Relaxed structures from a DFT study of BF3 adsorbed on bare NiSi(010), in the setting Pnma, whose b is the shortest axis

They can include metastable forms and reference structures, such as a clean host or a free molecule. Learned potentials proposed many of the starting structures, and made any amorphous part.

A slab (BF3Ni40Si40), relaxed in r2SCAN+rVV10 with the first 32 atoms held:
84
Lattice="10.1792 0 0 0 11.0949 0 0 0 24" pbc="T T F"
Si 4.181 0.468 5
Si 9.271 0.468 5
Si 1.636 2.305 5
Si 6.726 2.305 5
Ni 5.048 3.819 5
Ni 10.138 3.819 5
Ni 2.503 4.502 5
Ni 7.593 4.502 5
Si 4.181 6.016 5
Si 9.271 6.016 5
Si 1.636 7.853 5
Si 6.726 7.853 5
Ni 5.048 9.367 5
Ni 10.138 9.367 5
Ni 2.503 10.049 5
Ni 7.593 10.049 5
Ni 2.586 1.046 6.674
Ni 7.676 1.046 6.674
Ni 0.041 1.728 6.674
Ni 5.131 1.728 6.674
Si 3.453 3.242 6.674
Si 8.543 3.242 6.674
Si 0.908 5.079 6.674
Si 5.998 5.079 6.674
Ni 2.586 6.593 6.674
Ni 7.676 6.593 6.674
Ni 0.041 7.276 6.674
Ni 5.131 7.276 6.674
Si 3.453 8.79 6.674
Si 8.543 8.79 6.674
Si 0.908 10.627 6.674
Si 5.998 10.627 6.674
Si 4.175 5.828 8.182
Si 9.269 5.842 8.188
Si 1.627 8.031 8.181
Si 6.726 8.036 8.189
Si 4.161 0.565 8.407
Si 9.263 0.582 8.44
Si 1.624 2.192 8.43
Si 6.716 2.207 8.415
Ni 5.024 3.717 8.385
Ni 10.121 3.717 8.369
Ni 2.464 4.383 8.37
Ni 7.559 4.399 8.36
Ni 5.014 9.482 8.381
Ni 10.1 9.474 8.352
Ni 2.481 10.15 8.377
Ni 7.574 10.157 8.379
Ni 2.577 6.609 9.586
Ni 7.673 6.614 9.609
Ni 0.035 7.259 9.61
Ni 5.127 7.253 9.587
Si 0.88 5.155 9.906
Si 5.97 5.172 9.907
Si 3.418 8.689 9.897
Si 8.512 8.712 9.908
Ni 2.568 1.073 10.24
Ni 7.634 1.099 10.239
Ni 5.086 1.692 10.182
Si 3.412 3.281 10.207
Si 8.62 3.313 10.174
Si 0.949 10.562 10.168
Si 6.006 10.578 10.202
Ni 0.024 1.672 10.278
Si 6.663 2.789 11.548
Ni 7.581 4.943 11.482
Ni 2.448 4.966 11.503
Ni 4.998 8.913 11.478
Ni 10.112 8.928 11.492
Si 9.228 0.018 11.619
Ni 4.951 4.189 11.569
Ni 10.09 4.193 11.613
Si 4.256 6.428 11.557
Si 9.377 6.42 11.584
Si 1.721 7.421 11.576
Si 6.81 7.459 11.567
Ni 2.43 9.654 11.586
Ni 7.521 9.688 11.598
Si 4.123 0.046 11.705
Si 1.603 2.675 11.788
F 4.416 0.667 13.167
B 2.066 2.002 13.654
F 1.57 0.864 14.115
F 2.788 2.726 14.485

A slab (BF3Ni40Si40), relaxed in r2SCAN+rVV10 with the first 32 atoms held:
84
Lattice="10.1792 0 0 0 11.0949 0 0 0 24" pbc="T T F"
Si 4.181 0.468 5
Si 9.271 0.468 5
Si 1.636 2.305 5
Si 6.726 2.305 5
Ni 5.048 3.819 5
Ni 10.138 3.819 5
Ni 2.503 4.502 5
Ni 7.593 4.502 5
Si 4.181 6.016 5
Si 9.271 6.016 5
Si 1.636 7.853 5
Si 6.726 7.853 5
Ni 5.048 9.367 5
Ni 10.138 9.367 5
Ni 2.503 10.049 5
Ni 7.593 10.049 5
Ni 2.586 1.046 6.674
Ni 7.676 1.046 6.674
Ni 0.041 1.728 6.674
Ni 5.131 1.728 6.674
Si 3.453 3.242 6.674
Si 8.543 3.242 6.674
Si 0.908 5.079 6.674
Si 5.998 5.079 6.674
Ni 2.586 6.593 6.674
Ni 7.676 6.593 6.674
Ni 0.041 7.276 6.674
Ni 5.131 7.276 6.674
Si 3.453 8.79 6.674
Si 8.543 8.79 6.674
Si 0.908 10.627 6.674
Si 5.998 10.627 6.674
Si 4.182 5.867 8.211
Si 9.269 5.867 8.211
Si 1.637 8.003 8.211
Si 6.727 8.002 8.211
Ni 5.018 9.455 8.35
Si 4.166 0.562 8.42
Si 9.255 0.56 8.419
Si 1.621 2.212 8.419
Si 6.708 2.212 8.419
Ni 5.03 3.734 8.369
Ni 10.12 3.733 8.368
Ni 2.475 4.412 8.357
Ni 7.561 4.412 8.356
Ni 10.108 9.456 8.352
Ni 2.485 10.136 8.371
Ni 7.575 10.134 8.373
Ni 2.586 6.611 9.666
Ni 7.672 6.607 9.667
Ni 0.041 7.26 9.665
Ni 5.131 7.26 9.664
Si 5.966 5.149 9.939
Si 0.882 5.154 9.925
Si 3.434 8.719 9.928
Si 8.521 8.714 9.928
Ni 2.543 1.097 10.234
Ni 7.629 1.094 10.23
Ni 5.087 1.675 10.236
Ni 10.174 1.676 10.232
Si 3.496 3.322 10.167
Si 8.576 3.32 10.16
Si 6.02 10.547 10.162
Si 0.936 10.55 10.163
Ni 2.465 4.919 11.53
Ni 7.558 4.921 11.536
Ni 5.01 8.941 11.544
Ni 10.101 8.944 11.539
Si 4.135 0.027 11.641
Si 9.222 0.024 11.631
Si 1.585 2.752 11.611
Si 6.683 2.753 11.617
Ni 4.971 4.182 11.642
Ni 10.061 4.174 11.612
Si 4.262 6.412 11.61
Si 9.362 6.399 11.614
Si 1.731 7.479 11.614
Si 6.819 7.474 11.614
Ni 2.428 9.703 11.609
Ni 7.515 9.7 11.607
F 4.282 3.412 14.195
B 3.079 3.737 14.637
F 2.764 4.998 14.81
F 2.244 2.787 14.987

A slab (BF3Ni40Si40), relaxed in r2SCAN+rVV10 with the first 32 atoms held:
84
Lattice="10.1792 0 0 0 11.0949 0 0 0 24" pbc="T T F"
Si 4.181 0.468 5
Si 9.271 0.468 5
Si 1.636 2.305 5
Si 6.726 2.305 5
Ni 5.048 3.819 5
Ni 10.138 3.819 5
Ni 2.503 4.502 5
Ni 7.593 4.502 5
Si 4.181 6.016 5
Si 9.271 6.016 5
Si 1.636 7.853 5
Si 6.726 7.853 5
Ni 5.048 9.367 5
Ni 10.138 9.367 5
Ni 2.503 10.049 5
Ni 7.593 10.049 5
Ni 2.586 1.046 6.674
Ni 7.676 1.046 6.674
Ni 0.041 1.728 6.674
Ni 5.131 1.728 6.674
Si 3.453 3.242 6.674
Si 8.543 3.242 6.674
Si 0.908 5.079 6.674
Si 5.998 5.079 6.674
Ni 2.586 6.593 6.674
Ni 7.676 6.593 6.674
Ni 0.041 7.276 6.674
Ni 5.131 7.276 6.674
Si 3.453 8.79 6.674
Si 8.543 8.79 6.674
Si 0.908 10.627 6.674
Si 5.998 10.627 6.674
Si 4.181 5.866 8.21
Si 9.269 5.866 8.21
Si 1.637 8.003 8.21
Si 6.727 8.003 8.21
Ni 5.018 9.456 8.35
Si 4.166 0.562 8.42
Si 9.255 0.56 8.419
Si 1.621 2.212 8.419
Si 6.708 2.211 8.419
Ni 5.03 3.734 8.369
Ni 10.12 3.733 8.369
Ni 2.475 4.412 8.357
Ni 7.561 4.411 8.357
Ni 10.108 9.456 8.352
Ni 2.485 10.136 8.371
Ni 7.574 10.135 8.373
Ni 2.586 6.611 9.665
Ni 7.672 6.608 9.664
Ni 0.041 7.261 9.663
Ni 5.131 7.26 9.662
Si 0.882 5.155 9.924
Si 5.966 5.151 9.937
Si 3.433 8.72 9.928
Si 8.52 8.714 9.928
Ni 2.542 1.096 10.234
Ni 7.628 1.094 10.231
Ni 5.087 1.674 10.237
Ni 10.174 1.675 10.233
Si 3.498 3.322 10.167
Si 8.576 3.318 10.16
Si 0.936 10.549 10.163
Si 6.02 10.546 10.163
Ni 2.466 4.92 11.529
Ni 7.557 4.922 11.533
Ni 5.009 8.939 11.544
Ni 10.1 8.942 11.539
Si 4.133 0.024 11.641
Si 9.221 0.022 11.631
Si 1.585 2.755 11.608
Si 6.681 2.754 11.617
Ni 4.972 4.185 11.64
Ni 10.061 4.176 11.61
Si 4.262 6.414 11.609
Si 9.361 6.401 11.612
Si 1.729 7.476 11.614
Si 6.819 7.471 11.613
Ni 2.427 9.7 11.61
Ni 7.515 9.698 11.607
F 4.365 3.554 14.247
B 3.121 3.753 14.648
F 2.359 2.717 14.911
F 2.689 4.971 14.864

A slab (BF3Ni40Si40), relaxed in r2SCAN+rVV10 with the first 32 atoms held:
84
Lattice="10.1792 0 0 0 11.0949 0 0 0 24" pbc="T T F"
Si 4.181 0.468 5
Si 9.271 0.468 5
Si 1.636 2.305 5
Si 6.726 2.305 5
Ni 5.048 3.819 5
Ni 10.138 3.819 5
Ni 2.503 4.502 5
Ni 7.593 4.502 5
Si 4.181 6.016 5
Si 9.271 6.016 5
Si 1.636 7.853 5
Si 6.726 7.853 5
Ni 5.048 9.367 5
Ni 10.138 9.367 5
Ni 2.503 10.049 5
Ni 7.593 10.049 5
Ni 2.586 1.046 6.674
Ni 7.676 1.046 6.674
Ni 0.041 1.728 6.674
Ni 5.131 1.728 6.674
Si 3.453 3.242 6.674
Si 8.543 3.242 6.674
Si 0.908 5.079 6.674
Si 5.998 5.079 6.674
Ni 2.586 6.593 6.674
Ni 7.676 6.593 6.674
Ni 0.041 7.276 6.674
Ni 5.131 7.276 6.674
Si 3.453 8.79 6.674
Si 8.543 8.79 6.674
Si 0.908 10.627 6.674
Si 5.998 10.627 6.674
Si 4.182 5.864 8.209
Si 9.271 5.865 8.21
Si 1.634 8.003 8.21
Si 6.726 8.004 8.21
Si 4.165 0.562 8.418
Si 9.253 0.564 8.42
Si 1.62 2.214 8.417
Si 6.711 2.212 8.42
Ni 5.029 3.732 8.373
Ni 10.118 3.734 8.373
Ni 2.473 4.413 8.351
Ni 7.563 4.412 8.351
Ni 5.02 9.459 8.361
Ni 10.105 9.458 8.355
Ni 2.485 10.136 8.372
Ni 7.575 10.136 8.368
Ni 2.585 6.607 9.66
Ni 7.676 6.609 9.66
Ni 0.038 7.261 9.664
Ni 5.131 7.258 9.663
Si 0.885 5.154 9.928
Si 5.977 5.151 9.928
Si 3.426 8.71 9.925
Si 8.512 8.718 9.936
Ni 2.535 1.1 10.233
Ni 7.632 1.101 10.238
Ni 5.085 1.678 10.232
Ni 10.172 1.68 10.234
Si 3.479 3.321 10.164
Si 8.566 3.324 10.165
Si 6.049 10.546 10.171
Si 0.936 10.55 10.16
Ni 2.464 4.93 11.54
Ni 7.553 4.932 11.544
Ni 5.015 8.948 11.528
Ni 10.101 8.943 11.535
Si 4.124 0.014 11.591
Si 9.226 0.02 11.622
Si 1.585 2.755 11.632
Si 6.675 2.752 11.638
Ni 4.97 4.172 11.609
Ni 10.059 4.174 11.61
Si 4.273 6.396 11.613
Si 9.363 6.401 11.615
Si 1.725 7.464 11.612
Si 6.806 7.452 11.61
Ni 2.422 9.69 11.609
Ni 7.52 9.679 11.644
F 7.06 10.034 14.356
F 5.371 0.438 14.61
B 5.792 10.287 14.618
F 4.985 9.314 14.963

A slab (BF3Ni40Si40), relaxed in r2SCAN+rVV10 with the first 32 atoms held:
84
Lattice="10.1792 0 0 0 11.0949 0 0 0 24" pbc="T T F"
Si 4.181 0.468 5
Si 9.271 0.468 5
Si 1.636 2.305 5
Si 6.726 2.305 5
Ni 5.048 3.819 5
Ni 10.138 3.819 5
Ni 2.503 4.502 5
Ni 7.593 4.502 5
Si 4.181 6.016 5
Si 9.271 6.016 5
Si 1.636 7.853 5
Si 6.726 7.853 5
Ni 5.048 9.367 5
Ni 10.138 9.367 5
Ni 2.503 10.049 5
Ni 7.593 10.049 5
Ni 2.586 1.046 6.674
Ni 7.676 1.046 6.674
Ni 0.041 1.728 6.674
Ni 5.131 1.728 6.674
Si 3.453 3.242 6.674
Si 8.543 3.242 6.674
Si 0.908 5.079 6.674
Si 5.998 5.079 6.674
Ni 2.586 6.593 6.674
Ni 7.676 6.593 6.674
Ni 0.041 7.276 6.674
Ni 5.131 7.276 6.674
Si 3.453 8.79 6.674
Si 8.543 8.79 6.674
Si 0.908 10.627 6.674
Si 5.998 10.627 6.674
Si 4.181 5.833 8.189
Si 9.262 5.838 8.181
Si 1.629 8.04 8.182
Si 6.724 8.026 8.188
Si 4.171 0.566 8.415
Si 9.259 0.582 8.43
Si 1.616 2.209 8.407
Si 6.718 2.192 8.439
Ni 5.029 3.712 8.379
Ni 10.116 3.719 8.377
Ni 2.469 4.387 8.381
Ni 7.555 4.395 8.352
Ni 5.014 9.47 8.36
Ni 10.099 9.486 8.371
Ni 2.479 10.151 8.385
Ni 7.576 10.152 8.369
Ni 2.582 6.615 9.588
Ni 7.669 6.61 9.61
Ni 0.032 7.26 9.587
Ni 5.128 7.255 9.609
Si 0.873 5.179 9.898
Si 5.967 5.157 9.908
Si 3.425 8.697 9.907
Si 8.514 8.714 9.906
Ni 2.541 1.082 10.181
Ni 0.023 1.701 10.241
Ni 5.089 1.675 10.239
Si 3.461 3.291 10.201
Si 8.583 3.307 10.168
Si 0.867 10.589 10.208
Si 6.075 10.556 10.173
Ni 7.658 1.101 10.276
Ni 7.567 4.941 11.491
Ni 2.453 4.955 11.478
Ni 5.036 8.927 11.482
Ni 10.082 8.905 11.502
Si 4.119 11.08 11.548
Si 6.683 2.755 11.618
Ni 4.976 4.18 11.598
Ni 10.065 4.213 11.586
Si 4.266 6.41 11.567
Si 9.355 6.446 11.577
Si 1.711 7.442 11.557
Si 6.832 7.449 11.584
Ni 2.406 9.681 11.569
Ni 7.544 9.675 11.613
Si 1.58 2.727 11.705
Si 9.236 0.099 11.788
F 1.875 2.106 13.166
B 9.691 0.789 13.649
F 9.197 1.933 14.097
F 0.231 0.074 14.49

A slab (BF3Ni40Si40), relaxed in r2SCAN+rVV10 with the first 32 atoms held:
84
Lattice="10.1792 0 0 0 11.0949 0 0 0 24" pbc="T T F"
Si 4.181 0.468 5
Si 9.271 0.468 5
Si 1.636 2.305 5
Si 6.726 2.305 5
Ni 5.048 3.819 5
Ni 10.138 3.819 5
Ni 2.503 4.502 5
Ni 7.593 4.502 5
Si 4.181 6.016 5
Si 9.271 6.016 5
Si 1.636 7.853 5
Si 6.726 7.853 5
Ni 5.048 9.367 5
Ni 10.138 9.367 5
Ni 2.503 10.049 5
Ni 7.593 10.049 5
Ni 2.586 1.046 6.674
Ni 7.676 1.046 6.674
Ni 0.041 1.728 6.674
Ni 5.131 1.728 6.674
Si 3.453 3.242 6.674
Si 8.543 3.242 6.674
Si 0.908 5.079 6.674
Si 5.998 5.079 6.674
Ni 2.586 6.593 6.674
Ni 7.676 6.593 6.674
Ni 0.041 7.276 6.674
Ni 5.131 7.276 6.674
Si 3.453 8.79 6.674
Si 8.543 8.79 6.674
Si 0.908 10.627 6.674
Si 5.998 10.627 6.674
Si 4.181 5.866 8.211
Si 9.269 5.867 8.211
Si 1.637 8.003 8.21
Si 6.727 8.002 8.21
Ni 5.018 9.455 8.35
Si 4.166 0.562 8.42
Si 9.255 0.56 8.419
Si 1.621 2.212 8.419
Si 6.708 2.212 8.419
Ni 5.03 3.734 8.369
Ni 10.12 3.733 8.369
Ni 2.475 4.412 8.356
Ni 7.561 4.412 8.356
Ni 10.108 9.456 8.352
Ni 2.485 10.136 8.371
Ni 7.575 10.134 8.373
Ni 2.586 6.611 9.666
Ni 7.672 6.607 9.666
Ni 0.042 7.26 9.665
Ni 5.131 7.26 9.664
Si 5.966 5.149 9.938
Si 0.882 5.154 9.925
Si 3.433 8.719 9.928
Si 8.521 8.714 9.928
Ni 2.542 1.097 10.234
Ni 7.629 1.094 10.23
Ni 5.087 1.675 10.236
Ni 10.174 1.676 10.233
Si 3.496 3.322 10.166
Si 8.576 3.319 10.16
Si 6.02 10.547 10.162
Si 0.936 10.55 10.163
Ni 2.466 4.919 11.53
Ni 7.558 4.922 11.535
Ni 5.01 8.941 11.544
Ni 10.101 8.944 11.539
Si 4.135 0.026 11.641
Si 9.222 0.024 11.631
Si 1.585 2.753 11.612
Si 6.683 2.753 11.617
Ni 4.971 4.182 11.64
Ni 10.061 4.174 11.612
Si 4.262 6.411 11.61
Si 9.361 6.399 11.613
Si 1.731 7.478 11.613
Si 6.819 7.474 11.614
Ni 2.428 9.702 11.609
Ni 7.515 9.7 11.607
F 4.279 3.415 14.201
B 3.075 3.739 14.641
F 2.761 4.999 14.817
F 2.239 2.788 14.985

A slab (BF3Ni40Si40), relaxed in r2SCAN+rVV10 with the first 32 atoms held:
84
Lattice="10.1792 0 0 0 11.0949 0 0 0 24" pbc="T T F"
Si 4.181 0.468 5
Si 9.271 0.468 5
Si 1.636 2.305 5
Si 6.726 2.305 5
Ni 5.048 3.819 5
Ni 10.138 3.819 5
Ni 2.503 4.502 5
Ni 7.593 4.502 5
Si 4.181 6.016 5
Si 9.271 6.016 5
Si 1.636 7.853 5
Si 6.726 7.853 5
Ni 5.048 9.367 5
Ni 10.138 9.367 5
Ni 2.503 10.049 5
Ni 7.593 10.049 5
Ni 2.586 1.046 6.674
Ni 7.676 1.046 6.674
Ni 0.041 1.728 6.674
Ni 5.131 1.728 6.674
Si 3.453 3.242 6.674
Si 8.543 3.242 6.674
Si 0.908 5.079 6.674
Si 5.998 5.079 6.674
Ni 2.586 6.593 6.674
Ni 7.676 6.593 6.674
Ni 0.041 7.276 6.674
Ni 5.131 7.276 6.674
Si 3.453 8.79 6.674
Si 8.543 8.79 6.674
Si 0.908 10.627 6.674
Si 5.998 10.627 6.674
Si 4.182 5.864 8.208
Si 9.27 5.865 8.21
Si 1.635 8.004 8.209
Si 6.727 8.004 8.21
Si 4.164 0.562 8.419
Si 9.256 0.563 8.421
Si 1.62 2.212 8.42
Si 6.711 2.212 8.42
Ni 5.03 3.733 8.372
Ni 10.119 3.733 8.372
Ni 2.473 4.412 8.351
Ni 7.563 4.412 8.352
Ni 5.018 9.457 8.354
Ni 10.108 9.458 8.355
Ni 2.484 10.136 8.371
Ni 7.575 10.136 8.371
Ni 2.586 6.609 9.658
Ni 7.676 6.61 9.664
Ni 0.04 7.259 9.662
Ni 5.13 7.259 9.659
Si 0.887 5.152 9.927
Si 5.977 5.154 9.927
Si 3.426 8.715 9.927
Si 8.519 8.717 9.929
Ni 2.538 1.097 10.236
Ni 7.63 1.097 10.235
Ni 5.084 1.679 10.232
Ni 10.174 1.677 10.236
Si 3.478 3.321 10.164
Si 8.569 3.319 10.164
Si 0.939 10.547 10.17
Si 6.031 10.549 10.161
Ni 2.466 4.933 11.54
Ni 7.555 4.927 11.539
Ni 5.007 8.939 11.535
Ni 10.099 8.941 11.537
Si 4.133 0.02 11.612
Si 9.221 0.022 11.63
Si 1.587 2.754 11.634
Si 6.676 2.752 11.633
Ni 4.971 4.172 11.607
Ni 10.06 4.172 11.609
Si 4.277 6.399 11.609
Si 9.361 6.398 11.613
Si 1.718 7.457 11.605
Si 6.817 7.47 11.615
Ni 2.43 9.685 11.624
Ni 7.514 9.696 11.613
F 2.504 9.801 14.578
F 3.361 7.709 14.842
B 3.541 9.007 14.759
F 4.736 9.52 14.934

A slab (BF3Ni40Si40), relaxed in r2SCAN+rVV10 with the first 32 atoms held:
84
Lattice="10.1792 0 0 0 11.0949 0 0 0 24" pbc="T T F"
Si 4.181 0.468 5
Si 9.271 0.468 5
Si 1.636 2.305 5
Si 6.726 2.305 5
Ni 5.048 3.819 5
Ni 10.138 3.819 5
Ni 2.503 4.502 5
Ni 7.593 4.502 5
Si 4.181 6.016 5
Si 9.271 6.016 5
Si 1.636 7.853 5
Si 6.726 7.853 5
Ni 5.048 9.367 5
Ni 10.138 9.367 5
Ni 2.503 10.049 5
Ni 7.593 10.049 5
Ni 2.586 1.046 6.674
Ni 7.676 1.046 6.674
Ni 0.041 1.728 6.674
Ni 5.131 1.728 6.674
Si 3.453 3.242 6.674
Si 8.543 3.242 6.674
Si 0.908 5.079 6.674
Si 5.998 5.079 6.674
Ni 2.586 6.593 6.674
Ni 7.676 6.593 6.674
Ni 0.041 7.276 6.674
Ni 5.131 7.276 6.674
Si 3.453 8.79 6.674
Si 8.543 8.79 6.674
Si 0.908 10.627 6.674
Si 5.998 10.627 6.674
Si 4.182 5.864 8.209
Si 9.27 5.863 8.208
Si 1.637 8.006 8.209
Si 6.725 8.004 8.209
Si 4.164 0.563 8.42
Si 9.255 0.563 8.419
Si 1.621 2.211 8.422
Si 6.71 2.213 8.418
Ni 5.029 3.732 8.372
Ni 10.119 3.732 8.373
Ni 2.473 4.411 8.352
Ni 7.562 4.412 8.352
Ni 5.017 9.457 8.353
Ni 10.109 9.46 8.358
Ni 2.484 10.137 8.372
Ni 7.575 10.136 8.372
Ni 2.586 6.61 9.655
Ni 7.675 6.608 9.66
Ni 0.041 7.259 9.658
Ni 5.13 7.259 9.661
Si 0.887 5.154 9.926
Si 5.974 5.153 9.928
Si 3.428 8.716 9.93
Si 8.518 8.711 9.925
Ni 2.539 1.1 10.244
Ni 7.626 1.099 10.234
Ni 5.083 1.677 10.235
Ni 10.172 1.679 10.233
Si 3.482 3.324 10.166
Si 8.567 3.321 10.165
Si 0.948 10.546 10.174
Si 6.028 10.548 10.16
Ni 2.466 4.937 11.539
Ni 7.553 4.93 11.539
Ni 5.013 8.94 11.535
Ni 10.099 8.939 11.533
Si 4.139 0.016 11.621
Si 9.213 0.016 11.608
Si 1.585 2.765 11.624
Si 6.674 2.754 11.633
Ni 4.97 4.177 11.614
Ni 10.057 4.179 11.609
Si 4.275 6.404 11.614
Si 9.358 6.404 11.61
Si 1.723 7.458 11.607
Si 6.816 7.464 11.613
Ni 2.432 9.684 11.63
Ni 7.513 9.69 11.61
F 0.727 0.963 14.475
F 2.022 10.189 14.473
B 1.912 0.402 14.559
F 2.975 1.141 14.767

A slab (BF3Ni40Si40), relaxed in r2SCAN+rVV10 with the first 32 atoms held:
84
Lattice="10.1792 0 0 0 11.0949 0 0 0 24" pbc="T T F"
Si 4.181 0.468 5
Si 9.271 0.468 5
Si 1.636 2.305 5
Si 6.726 2.305 5
Ni 5.048 3.819 5
Ni 10.138 3.819 5
Ni 2.503 4.502 5
Ni 7.593 4.502 5
Si 4.181 6.016 5
Si 9.271 6.016 5
Si 1.636 7.853 5
Si 6.726 7.853 5
Ni 5.048 9.367 5
Ni 10.138 9.367 5
Ni 2.503 10.049 5
Ni 7.593 10.049 5
Ni 2.586 1.046 6.674
Ni 7.676 1.046 6.674
Ni 0.041 1.728 6.674
Ni 5.131 1.728 6.674
Si 3.453 3.242 6.674
Si 8.543 3.242 6.674
Si 0.908 5.079 6.674
Si 5.998 5.079 6.674
Ni 2.586 6.593 6.674
Ni 7.676 6.593 6.674
Ni 0.041 7.276 6.674
Ni 5.131 7.276 6.674
Si 3.453 8.79 6.674
Si 8.543 8.79 6.674
Si 0.908 10.627 6.674
Si 5.998 10.627 6.674
Si 4.177 5.835 8.182
Si 9.268 5.837 8.186
Si 1.631 8.028 8.191
Si 6.724 8.031 8.191
Si 4.156 0.566 8.411
Si 9.25 0.57 8.414
Si 1.632 2.196 8.434
Si 6.727 2.199 8.431
Ni 5.034 3.718 8.364
Ni 10.12 3.717 8.369
Ni 2.468 4.395 8.353
Ni 7.56 4.397 8.354
Ni 5.011 9.481 8.382
Ni 10.099 9.478 8.37
Ni 2.476 10.15 8.393
Ni 7.569 10.152 8.38
Ni 2.579 6.601 9.61
Ni 7.67 6.607 9.613
Ni 0.035 7.249 9.598
Ni 5.128 7.247 9.594
Si 0.873 5.156 9.912
Si 5.965 5.157 9.908
Si 3.426 8.692 9.903
Si 8.518 8.708 9.908
Ni 0.01 1.704 10.193
Ni 5.097 1.69 10.179
Si 3.504 3.321 10.166
Si 8.59 3.325 10.172
Si 0.881 10.598 10.202
Si 6.014 10.591 10.203
Ni 2.557 1.1 10.283
Ni 7.649 1.102 10.274
Ni 7.558 4.949 11.507
Ni 2.473 4.951 11.507
Ni 5.013 8.932 11.466
Ni 10.097 8.911 11.491
Si 1.597 2.778 11.608
Si 6.68 2.765 11.599
Ni 4.982 4.2 11.614
Ni 10.069 4.205 11.621
Si 4.276 6.431 11.573
Si 9.358 6.437 11.577
Si 1.729 7.462 11.569
Si 6.809 7.459 11.571
Ni 2.424 9.7 11.556
Ni 7.527 9.687 11.59
Si 4.128 0.075 11.727
Si 9.231 0.082 11.76
F 4.467 0.662 13.183
B 9.824 0.89 13.524
F 0.775 0.526 14.111
F 9.079 1.776 14.165

A slab (BF3Ni40Si40), relaxed in rev-vdW-DF2 with the first 32 atoms held:
84
Lattice="10.2708 0 0 0 11.1947 0 0 0 24.216" pbc="T T F"
Si 4.219 0.472 5.045
Si 9.354 0.472 5.045
Si 1.651 2.326 5.045
Si 6.787 2.326 5.045
Ni 5.093 3.853 5.045
Ni 10.229 3.853 5.045
Ni 2.526 4.543 5.045
Ni 7.661 4.543 5.045
Si 4.219 6.07 5.045
Si 9.354 6.07 5.045
Si 1.651 7.924 5.045
Si 6.787 7.924 5.045
Ni 5.093 9.451 5.045
Ni 10.229 9.451 5.045
Ni 2.526 10.139 5.045
Ni 7.661 10.139 5.045
Ni 2.609 1.055 6.734
Ni 7.745 1.055 6.734
Ni 0.041 1.744 6.734
Ni 5.177 1.744 6.734
Si 3.484 3.271 6.734
Si 8.62 3.271 6.734
Si 0.916 5.125 6.734
Si 6.052 5.125 6.734
Ni 2.609 6.652 6.734
Ni 7.745 6.652 6.734
Ni 0.041 7.341 6.734
Ni 5.177 7.341 6.734
Si 3.484 8.869 6.734
Si 8.62 8.869 6.734
Si 0.916 10.723 6.734
Si 6.052 10.723 6.734
Si 4.199 0.469 8.41
Si 9.334 0.469 8.409
Si 1.629 2.33 8.408
Si 6.765 2.33 8.409
Ni 5.079 3.853 8.413
Ni 10.213 3.853 8.413
Ni 2.511 4.54 8.414
Ni 7.646 4.541 8.414
Si 4.198 6.063 8.406
Si 9.334 6.064 8.407
Si 1.631 7.93 8.407
Si 6.767 7.931 8.406
Ni 5.079 9.453 8.413
Ni 10.214 9.453 8.414
Ni 2.511 10.141 8.414
Ni 7.647 10.14 8.414
Ni 2.596 1.075 10.088
Ni 7.731 1.076 10.089
Ni 0.027 1.722 10.092
Ni 5.165 1.722 10.094
Si 3.497 3.268 10.105
Si 8.629 3.27 10.107
Si 0.923 5.13 10.103
Si 6.061 5.129 10.104
Ni 2.595 6.673 10.084
Ni 7.731 6.674 10.082
Ni 0.028 7.321 10.084
Ni 5.164 7.321 10.08
Si 3.493 8.865 10.104
Si 8.628 8.866 10.104
Si 0.926 10.724 10.107
Si 6.062 10.723 10.107
Ni 2.491 4.543 11.649
Si 4.225 0.39 11.737
Si 9.358 0.392 11.738
Si 1.655 2.409 11.725
Si 6.795 2.408 11.737
Ni 5.057 3.865 11.655
Ni 10.191 3.863 11.653
Ni 7.625 4.544 11.653
Si 4.228 6.003 11.735
Si 9.361 6.001 11.738
Si 1.659 7.995 11.738
Si 6.794 7.993 11.737
Ni 5.057 9.449 11.653
Ni 10.192 9.451 11.654
Ni 2.489 10.132 11.654
Ni 7.624 10.131 11.655
F 4.137 3.025 14.754
B 2.888 3.402 14.989
F 2.578 4.689 15.01
F 1.966 2.493 15.261
